Relaxed structures from a DFT study of these cases:
- bulk polar (Pca21) Hf0.5Zr0.5O2; ordered alloy, stress-free
- bulk rock-salt TiN; stress-free
- a shorted capacitor of polar (Pca21) Hf0.5Zr0.5O2 (001) between Ti-ended TiN(111) electrodes; 8 cation planes thick, ordered alloy, rock-salt TiN strained to fit the film, abrupt single-domain model

They can include metastable forms, forms that only their symmetry keeps from distorting, and reference structures, such as a clean host or a free molecule. Many lattices were held, and may come from another functional. Learned potentials proposed many of the starting structures, and made any amorphous part.

A periodic stack of film and electrode (24 Hf, 30 N, 90 O, 40 Ti and 24 Zr atoms), relaxed in r2SCAN+rVV10 with its third lattice vector free:
208
Lattice="5.2453 0 0 0.0046 15.1053 0 0.2424 6.3713 29.852" pbc="T T T"
Zr 2.597 12.495 0.037
O 0.822 1.424 0.72
O 3.484 5.875 0.689
O 0.856 6.485 0.742
O 3.448 0.776 0.816
O 3.507 10.906 0.811
O 0.865 11.446 0.772
O 4.088 3.424 1.034
O 1.452 3.852 1.052
O 4.113 8.48 1.117
O 1.467 13.877 1.099
O 1.474 8.863 1.212
O 4.141 13.539 1.182
Hf 0.19 2.456 2.394
Zr 2.817 4.833 2.382
Hf 0.23 7.5 2.457
Zr 2.835 9.852 2.49
Hf 0.213 12.518 2.451
Zr 2.828 14.888 2.477
O 1.914 1.455 3.201
O 4.575 5.84 3.199
O 1.948 6.487 3.214
O 1.968 11.537 3.223
O 4.564 0.828 3.26
O 4.602 10.868 3.264
O 3.858 3.47 3.644
O 1.219 3.817 3.656
O 3.894 8.481 3.71
O 1.249 8.853 3.745
O 3.885 13.522 3.726
O 1.229 13.884 3.705
Zr 2.502 2.451 4.947
Hf 5.124 4.804 4.94
Zr 2.507 7.479 4.994
Hf 5.133 9.835 5.006
Zr 2.513 12.521 5
Hf 5.126 14.878 4.984
O 0.76 1.433 5.748
O 3.387 5.791 5.708
O 0.75 6.466 5.741
O 3.381 10.825 5.732
O 3.378 15.868 5.718
O 0.759 11.503 5.765
O 4.096 3.436 6.216
O 1.452 3.815 6.218
O 4.089 8.468 6.262
O 1.449 8.843 6.269
O 4.094 13.511 6.263
O 1.449 13.885 6.253
Hf 0.214 2.467 7.492
Zr 2.832 4.81 7.495
Hf 0.217 7.494 7.516
Zr 2.832 9.846 7.528
Hf 0.216 12.537 7.522
Zr 2.833 14.89 7.514
O 1.964 6.505 8.245
O 1.959 16.579 8.249
O 4.585 5.825 8.266
O 4.59 10.862 8.281
O 1.963 11.542 8.259
O 4.59 15.903 8.269
O 3.892 3.452 8.767
O 1.249 3.831 8.768
O 3.897 8.485 8.796
O 1.252 8.859 8.798
O 3.895 13.526 8.791
O 1.254 13.899 8.79
Zr 2.508 2.46 10.037
Hf 5.129 4.805 10.032
Hf 5.13 14.878 10.04
Zr 2.508 7.492 10.051
Hf 5.129 9.837 10.051
Zr 2.513 12.528 10.054
O 3.387 5.803 10.778
O 0.754 6.473 10.812
O 3.389 10.837 10.796
O 0.754 11.508 10.814
O 3.39 15.879 10.788
O 0.759 16.543 10.809
O 4.092 3.448 11.308
O 1.448 3.82 11.304
O 4.091 8.481 11.333
O 1.449 8.852 11.329
O 4.096 13.519 11.322
O 1.449 13.889 11.319
Zr 2.843 4.82 12.572
Hf 0.227 7.51 12.586
Zr 2.845 9.849 12.591
Hf 0.228 12.54 12.582
Zr 2.846 14.883 12.578
Hf 0.227 17.582 12.569
O 1.948 6.508 13.349
O 1.96 11.554 13.321
O 1.944 16.577 13.33
O 4.581 5.841 13.369
O 4.572 10.887 13.41
O 4.568 15.929 13.399
O 3.936 3.431 13.841
O 1.289 3.866 13.831
O 3.946 13.502 13.846
O 3.933 8.46 13.872
O 1.279 8.906 13.863
O 1.289 13.938 13.851
Hf 5.084 4.769 15.11
Zr 2.435 7.534 15.143
Zr 2.472 12.557 15.118
Hf 5.07 14.845 15.128
Zr 2.461 17.58 15.111
Hf 5.053 9.796 15.152
O 3.75 6.135 16.036
O 1.142 11.16 16.023
O 1.134 6.114 16.1
O 3.753 11.178 16.115
O 1.138 16.188 16.088
O 3.751 16.211 16.114
O 1.165 3.607 16.326
O 3.78 3.661 16.329
O 1.158 13.682 16.336
O 3.78 13.734 16.346
O 1.135 8.646 16.375
O 3.753 8.698 16.39
Hf 2.484 4.952 17.379
Zr 5.021 7.279 17.427
Hf 2.393 10.036 17.385
Zr 5.114 12.357 17.446
Hf 2.451 15.014 17.379
Zr 5.088 17.41 17.42
Ti 0.948 4.814 19.92
Ti 3.587 6.333 19.904
Ti 0.959 10.844 19.914
Ti 3.57 12.345 19.937
Ti 3.602 18.384 19.928
Ti 0.997 7.835 19.989
Ti 3.613 9.34 19.99
Ti 0.981 13.872 19.952
Ti 3.64 15.376 19.982
Ti 1.018 16.869 19.966
N 4.446 4.804 21.02
N 1.834 6.305 21.05
N 1.849 18.409 21.034
N 4.489 7.819 21.093
N 1.867 9.359 21.088
N 4.459 10.862 21.065
N 1.818 12.354 21.055
N 4.475 13.841 21.064
N 1.884 15.355 21.092
N 4.507 16.895 21.082
Ti 2.724 4.804 22.217
Ti 5.356 18.399 22.243
Ti 5.331 6.317 22.257
Ti 2.72 7.829 22.27
Ti 5.349 9.35 22.269
Ti 2.718 10.851 22.272
Ti 5.345 12.351 22.265
Ti 2.727 13.861 22.277
Ti 5.36 15.366 22.267
Ti 2.736 16.886 22.252
N 3.585 6.319 23.484
N 0.971 7.835 23.496
N 3.598 9.341 23.51
N 0.977 10.849 23.514
N 3.597 12.352 23.518
N 0.974 13.856 23.519
N 3.609 15.356 23.499
N 0.993 16.873 23.487
N 3.605 18.394 23.469
N 0.971 19.913 23.479
Ti 1.846 6.31 24.72
Ti 4.483 7.827 24.739
Ti 1.876 15.363 24.743
Ti 4.471 16.867 24.719
Ti 1.857 18.411 24.701
Ti 4.446 19.921 24.699
Ti 1.845 9.336 24.761
Ti 4.465 10.843 24.768
Ti 1.853 12.357 24.765
Ti 4.485 13.854 24.78
N 5.308 6.323 25.925
N 2.699 7.826 25.934
N 5.37 9.349 25.948
N 2.756 16.891 25.879
N 5.38 18.392 25.861
N 2.711 19.901 25.882
N 2.747 10.824 25.992
N 5.333 12.359 25.966
N 2.725 13.858 25.954
N 5.342 15.362 25.957
Ti 3.644 18.386 26.948
Ti 3.494 6.295 27.047
Ti 0.999 10.869 27.037
Ti 1.033 16.874 26.975
Ti 0.972 19.925 26.984
Ti 0.902 7.833 27.074
Ti 3.646 9.276 27.051
Ti 3.599 12.344 27.086
Ti 0.998 13.859 27.113
Ti 3.544 15.388 27.102
O 1.923 18.425 28.143
O 4.548 16.981 28.168
O 1.683 6.253 28.326
O 4.451 7.675 28.326
O 1.7 15.458 28.428
O 4.347 19.923 28.374
Hf 5.328 21.348 29.745
Zr 2.792 8.77 29.767
Hf 5.412 11.266 29.805
Zr 2.769 13.849 29.775
Hf 5.435 16.195 29.836

A periodic stack of film and electrode (24 Hf, 30 N, 90 O, 40 Ti and 24 Zr atoms), relaxed in r2SCAN+rVV10 with its third lattice vector free:
208
Lattice="5.2453 0 0 0.0046 15.1053 0 -2.1537 -5.5103 29.8286" pbc="T T T"
Hf 5.146 15.084 -0.002
O 3.525 5.996 0.703
O 3.548 0.999 0.794
O 0.914 1.504 0.82
O 0.89 6.596 0.758
O 3.556 11.09 0.782
O 0.913 11.592 0.831
O 4.09 3.583 1.083
O 1.434 3.988 1.091
O 4.085 8.631 1.086
O 1.44 9.039 1.082
O 4.076 13.668 1.1
O 1.427 14.051 1.102
Zr 2.79 -0.025 2.435
Hf 0.179 2.621 2.43
Zr 2.809 5.005 2.404
Hf 0.198 7.671 2.413
Zr 2.795 10.054 2.424
Hf 0.179 12.698 2.44
O 1.917 1.626 3.235
O 4.559 6.031 3.21
O 1.935 6.667 3.196
O 1.92 11.695 3.243
O 4.542 0.998 3.259
O 4.546 11.07 3.256
O 3.845 3.651 3.667
O 1.204 3.993 3.671
O 3.85 8.686 3.67
O 1.205 9.029 3.678
O 3.841 13.72 3.686
O 1.197 14.061 3.69
Hf -0.146 -0.048 4.978
Zr 2.489 2.631 4.972
Hf -0.137 4.988 4.953
Zr 2.495 7.668 4.96
Hf -0.136 10.023 4.969
Zr 2.488 12.702 4.984
O 3.36 0.944 5.727
O 0.734 1.613 5.746
O 3.366 5.982 5.701
O 0.741 6.65 5.732
O 3.37 11.016 5.726
O 0.74 11.68 5.759
O 1.424 -1.04 6.243
O 4.077 3.624 6.221
O 1.428 3.998 6.222
O 4.078 8.655 6.233
O 1.438 9.029 6.234
O 4.075 13.687 6.248
Zr 2.807 -0.043 7.51
Hf 0.186 2.641 7.5
Zr 2.807 4.993 7.49
Hf 0.202 7.685 7.49
Zr 2.814 10.041 7.505
Hf 0.2 12.717 7.514
O 1.939 1.654 8.229
O 1.937 6.685 8.249
O 1.95 11.729 8.247
O 4.554 0.974 8.275
O 4.565 6.021 8.251
O 4.574 11.041 8.27
O 3.866 3.638 8.75
O 3.871 -1.405 8.792
O 1.226 -1.022 8.788
O 1.227 4.01 8.756
O 3.879 8.672 8.778
O 1.234 9.043 8.783
Zr 2.494 2.608 10.032
Hf -0.129 4.996 10.001
Zr 2.499 7.681 10.033
Hf -0.134 10.019 10.034
Hf -0.165 -0.055 10.053
Zr 2.484 12.725 10.057
O 0.699 1.641 10.742
O 3.368 0.958 10.834
O 3.382 6.006 10.771
O 0.759 6.646 10.831
O 3.374 11.019 10.79
O 0.743 11.686 10.778
O 4.067 3.651 11.249
O 4.043 -1.409 11.348
O 1.402 -1.032 11.321
O 1.425 4.006 11.286
O 4.095 8.657 11.332
O 1.45 9.033 11.331
Hf 0.176 2.668 12.511
Zr 2.818 4.995 12.535
Hf 0.245 7.694 12.578
Zr 2.858 10.032 12.584
Hf 0.199 12.697 12.554
Zr 2.783 -0.083 12.68
O 1.878 1.676 13.154
O 1.958 11.714 13.324
O -0.669 6.041 13.369
O 1.945 6.657 13.398
O -0.634 10.989 13.353
O -0.781 1.096 13.504
O 3.917 3.653 13.732
O 1.145 -1.026 13.818
O 1.293 3.979 13.821
O 3.943 -1.541 13.861
O 3.964 8.624 13.886
O 1.338 9.055 13.891
Zr 2.556 2.44 14.955
Hf -0.084 4.943 15.033
Zr 2.408 -2.276 15.09
Hf -0.133 9.974 15.118
Hf -0.437 -0.074 15.155
Zr 2.515 7.69 15.164
O 0.963 1.326 15.961
O 3.799 11.336 16.02
O 3.879 3.816 16.136
O 1.226 6.249 16.078
O 3.863 6.327 16.114
O 1.154 11.358 16.065
O 0.962 -1.277 16.306
O 1.273 3.719 16.343
O 3.73 1.348 16.45
O 1.202 8.821 16.423
O 3.871 8.835 16.408
O 3.694 -1.303 16.569
Zr 2.221 0.117 17.213
Hf -0.159 -2.715 17.403
Hf -0.144 2.702 17.422
Zr 2.556 5.048 17.425
Hf -0.05 7.415 17.373
Zr 2.549 10.142 17.522
O 0.761 10.791 18.65
O 3.408 -3.071 18.672
O 0.831 1.363 18.68
O 3.385 3.047 18.663
O 0.727 -1.48 18.836
O 3.31 0.028 18.937
Ti -1.025 4.578 19.933
Ti 1.681 3.072 19.977
Ti 1.576 6.128 19.974
Ti -1.073 7.593 20.048
Ti 1.53 9.163 20.037
Ti -0.993 10.584 19.996
Ti 1.624 -2.991 20.06
Ti -1.038 -1.472 20.095
Ti 1.541 0.028 20.122
Ti -1.054 1.544 20.062
N -0.133 3.064 21.107
N 2.473 4.589 21.116
N -0.165 6.092 21.087
N 2.42 7.62 21.091
N -0.192 9.098 21.147
N -0.149 -2.987 21.159
N 2.454 -1.472 21.196
N -0.186 0.038 21.202
N 2.459 1.555 21.163
N 2.478 10.607 21.168
Ti 0.716 1.563 22.345
Ti 3.337 3.086 22.32
Ti 0.695 4.583 22.28
Ti 3.329 6.082 22.298
Ti 0.715 7.59 22.313
Ti 3.325 9.104 22.323
Ti 3.34 -2.987 22.36
Ti 0.718 -1.474 22.374
Ti 3.35 0.047 22.355
Ti 0.688 10.618 22.355
N -1.026 4.586 23.547
N 1.586 -2.987 23.59
N -1.039 -1.471 23.594
N 1.582 0.055 23.593
N -1.041 1.574 23.576
N 1.592 3.079 23.556
N 1.585 6.087 23.553
N -1.045 7.593 23.569
N 1.581 9.1 23.576
N -1.034 10.607 23.589
Ti 2.468 -4.49 24.811
Ti -0.164 -2.984 24.832
Ti 2.452 -1.464 24.827
Ti -0.172 0.046 24.817
Ti 2.457 1.559 24.817
Ti -0.162 3.076 24.805
Ti 2.46 4.583 24.785
Ti -0.16 6.084 24.793
Ti 2.461 7.59 24.808
Ti -0.158 9.098 24.811
N 0.714 -4.491 26.019
N 3.355 -2.977 26.033
N 0.715 -1.463 26.026
N 3.305 0.046 26.006
N 0.686 1.568 25.991
N 3.34 3.073 26.002
N 0.737 4.58 26.006
N 3.343 6.081 26.003
N 0.704 7.581 25.99
N 3.325 9.106 25.999
Ti -1.038 -4.498 27.123
Ti 1.601 -2.978 27.109
Ti -1.032 -1.449 27.121
Ti 1.557 0.067 27.126
Ti -1.061 1.554 27.123
Ti 1.596 3.064 27.112
Ti -1.013 4.57 27.096
Ti 1.6 6.082 27.106
Ti -1.04 7.601 27.119
Ti 1.581 9.095 27.12
Zr 0.367 -2.972 29.793
Hf 3.039 -0.506 29.811
Zr 0.405 2.102 29.791
Hf 2.999 4.563 29.805
Zr 0.355 7.121 29.809
